Relaxed structures from a DFT study of atomic N adsorbed on Si-terminated C54-TiSi2(111)

They can include metastable forms and reference structures, such as a clean host or a free molecule. Learned potentials proposed many of the starting structures, and made any amorphous part.

A slab (NSi48Ti24), relaxed in rev-vdW-DF2 with the first 30 atoms held:
73
Lattice="11.8869 0 0 -3.2621 11.4608 0 0 0 20" pbc="T T F"
Si 0.07 2.651 6
Si 6.014 2.651 6
Si 2.945 6.471 6
Si 8.889 6.471 6
Si -0.123 10.292 6
Si 5.82 10.292 6
Si 3.042 1.896 6.934
Si 8.986 1.896 6.934
Si -0.026 5.716 6.934
Si 5.917 5.716 6.934
Si 2.849 9.536 6.934
Si 8.792 9.536 6.934
Ti 5.072 0.384 7.256
Ti 11.016 0.384 7.256
Ti 2.004 4.204 7.256
Ti 7.947 4.204 7.256
Ti -1.065 8.024 7.256
Ti 4.879 8.024 7.256
Ti -0.968 3.448 8.19
Ti 4.975 3.448 8.19
Ti 1.907 7.269 8.19
Ti 7.85 7.269 8.19
Ti -1.162 11.089 8.19
Ti 4.782 11.089 8.19
Si 1.062 1.936 8.512
Si 7.005 1.936 8.512
Si 3.937 5.757 8.512
Si 9.88 5.757 8.512
Si 0.868 9.577 8.512
Si 6.812 9.577 8.512
Si 9.924 1.225 9.428
Si 4.025 1.205 9.453
Si 0.92 5.023 9.456
Si 6.879 5.024 9.462
Si 3.814 8.838 9.452
Si -2.13 8.853 9.464
Si 2.929 3.449 9.745
Si 8.869 3.456 9.733
Si -0.153 7.276 9.73
Si 5.794 7.259 9.729
Si 2.733 11.075 9.731
Si 8.658 11.092 9.708
Si 5.9 2.692 10.54
Si 2.822 6.491 10.537
Si 8.754 6.552 10.534
Si 5.687 10.328 10.524
Si -0.06 2.756 10.641
Si -0.232 10.348 10.572
Ti 1.994 1.176 11.124
Ti 7.95 1.19 11.129
Ti -1.12 5.038 11.06
Ti 4.872 4.989 11.133
Ti 1.81 8.792 11.097
Ti 7.743 8.855 11.14
Ti 4.938 0.448 11.89
Ti 10.842 0.428 11.872
Ti 1.842 4.217 11.91
Ti 7.864 4.251 11.911
Ti -1.168 8.111 11.927
Ti 4.735 8.063 11.898
Si 0.734 6.511 12.238
Si 6.718 6.555 12.242
Si 3.807 2.735 12.31
Si 9.937 2.759 12.263
Si -2.256 10.377 12.306
Si 3.594 10.364 12.268
N 0.796 0.564 12.867
Si 6.161 2.612 12.892
Si 3.071 6.401 12.897
Si 9.067 6.422 12.886
Si 0.219 10.115 12.915
Si 5.924 10.227 12.884
Si 0.463 2.275 13.125

A slab (NSi48Ti24), relaxed in rev-vdW-DF2 with the first 30 atoms held:
73
Lattice="11.8869 0 0 -3.2621 11.4608 0 0 0 20" pbc="T T F"
Si 0.07 2.651 6
Si 6.014 2.651 6
Si 2.945 6.471 6
Si 8.889 6.471 6
Si -0.123 10.292 6
Si 5.82 10.292 6
Si 3.042 1.896 6.934
Si 8.986 1.896 6.934
Si -0.026 5.716 6.934
Si 5.917 5.716 6.934
Si 2.849 9.536 6.934
Si 8.792 9.536 6.934
Ti 5.072 0.384 7.256
Ti 11.016 0.384 7.256
Ti 2.004 4.204 7.256
Ti 7.947 4.204 7.256
Ti -1.065 8.024 7.256
Ti 4.879 8.024 7.256
Ti -0.968 3.448 8.19
Ti 4.975 3.448 8.19
Ti 1.907 7.269 8.19
Ti 7.85 7.269 8.19
Ti -1.162 11.089 8.19
Ti 4.782 11.089 8.19
Si 1.062 1.936 8.512
Si 7.005 1.936 8.512
Si 3.937 5.757 8.512
Si 9.88 5.757 8.512
Si 0.868 9.577 8.512
Si 6.812 9.577 8.512
Si 3.997 1.212 9.462
Si 9.944 1.207 9.459
Si 0.918 5.04 9.451
Si 6.878 5.025 9.451
Si -2.141 8.849 9.457
Si 3.8 8.836 9.459
Si 8.865 3.449 9.727
Si 2.914 3.453 9.743
Si -0.146 7.279 9.727
Si 5.786 7.261 9.717
Si 2.727 11.082 9.737
Si 8.674 11.089 9.731
Si -0.049 2.703 10.523
Si 5.908 2.694 10.54
Si 8.768 6.527 10.537
Si -0.246 10.345 10.54
Si 5.698 10.334 10.535
Si 2.81 6.524 10.584
Ti 1.996 1.175 11.141
Ti 7.938 1.167 11.128
Ti -1.091 4.998 11.092
Ti 4.889 4.996 11.096
Ti 1.786 8.815 11.114
Ti 7.737 8.82 11.121
Ti 4.936 0.443 11.903
Ti 10.863 0.428 11.899
Ti 7.811 4.262 11.892
Ti -1.201 8.078 11.885
Ti 4.759 8.074 11.895
Ti 1.867 4.309 11.995
Si 3.832 2.754 12.224
Si 6.713 6.557 12.241
Si 9.754 2.743 12.253
Si -2.319 10.377 12.251
Si 3.604 10.359 12.263
Si 0.692 6.581 12.4
Si 0.196 2.557 12.868
Si 6.157 2.596 12.903
Si 9.051 6.399 12.894
Si 0.024 10.233 12.898
Si 5.944 10.232 12.894
Si 3.31 6.449 13.029
N 1.812 5.676 13.452

A slab (NSi48Ti24), relaxed in rev-vdW-DF2 with the first 30 atoms held:
73
Lattice="11.8869 0 0 -3.2621 11.4608 0 0 0 20" pbc="T T F"
Si 0.07 2.651 6
Si 6.014 2.651 6
Si 2.945 6.471 6
Si 8.889 6.471 6
Si -0.123 10.292 6
Si 5.82 10.292 6
Si 3.042 1.896 6.934
Si 8.986 1.896 6.934
Si -0.026 5.716 6.934
Si 5.917 5.716 6.934
Si 2.849 9.536 6.934
Si 8.792 9.536 6.934
Ti 5.072 0.384 7.256
Ti 11.016 0.384 7.256
Ti 2.004 4.204 7.256
Ti 7.947 4.204 7.256
Ti -1.065 8.024 7.256
Ti 4.879 8.024 7.256
Ti -0.968 3.448 8.19
Ti 4.975 3.448 8.19
Ti 1.907 7.269 8.19
Ti 7.85 7.269 8.19
Ti -1.162 11.089 8.19
Ti 4.782 11.089 8.19
Si 1.062 1.936 8.512
Si 7.005 1.936 8.512
Si 3.937 5.757 8.512
Si 9.88 5.757 8.512
Si 0.868 9.577 8.512
Si 6.812 9.577 8.512
Si -2.157 8.882 9.435
Si 3.992 1.203 9.455
Si 9.934 1.214 9.451
Si 0.956 5.034 9.464
Si 6.871 5.021 9.453
Si 3.791 8.85 9.464
Si 2.936 3.443 9.73
Si 8.86 3.461 9.73
Si -0.171 7.252 9.704
Si 5.798 7.285 9.719
Si 2.732 11.109 9.732
Si 8.665 11.114 9.736
Si -0.047 2.694 10.54
Si 5.886 2.691 10.547
Si 2.877 6.534 10.522
Si -0.237 10.345 10.515
Si 5.686 10.351 10.534
Si 8.745 6.548 10.619
Ti 1.989 1.182 11.139
Ti 7.941 1.195 11.13
Ti -1.067 5.023 11.109
Ti 4.86 4.988 11.13
Ti 7.732 8.857 11.114
Ti 1.766 8.8 11.167
Ti 4.934 0.444 11.894
Ti 10.857 0.465 11.894
Ti 1.905 4.262 11.88
Ti 7.794 4.25 11.911
Ti -1.208 8.113 11.858
Ti 4.745 8.091 11.891
Si 6.729 6.598 12.164
Si 3.82 2.727 12.273
Si 9.759 2.763 12.28
Si 0.726 6.508 12.308
Si -2.375 10.389 12.293
Si 3.608 10.39 12.256
Si 6.153 2.592 12.913
Si 0.201 2.658 12.899
N -0.947 6.378 12.924
Si 3.085 6.429 12.897
Si -0.044 10.294 12.875
Si 5.942 10.267 12.892
Si 9.232 6.057 13.019
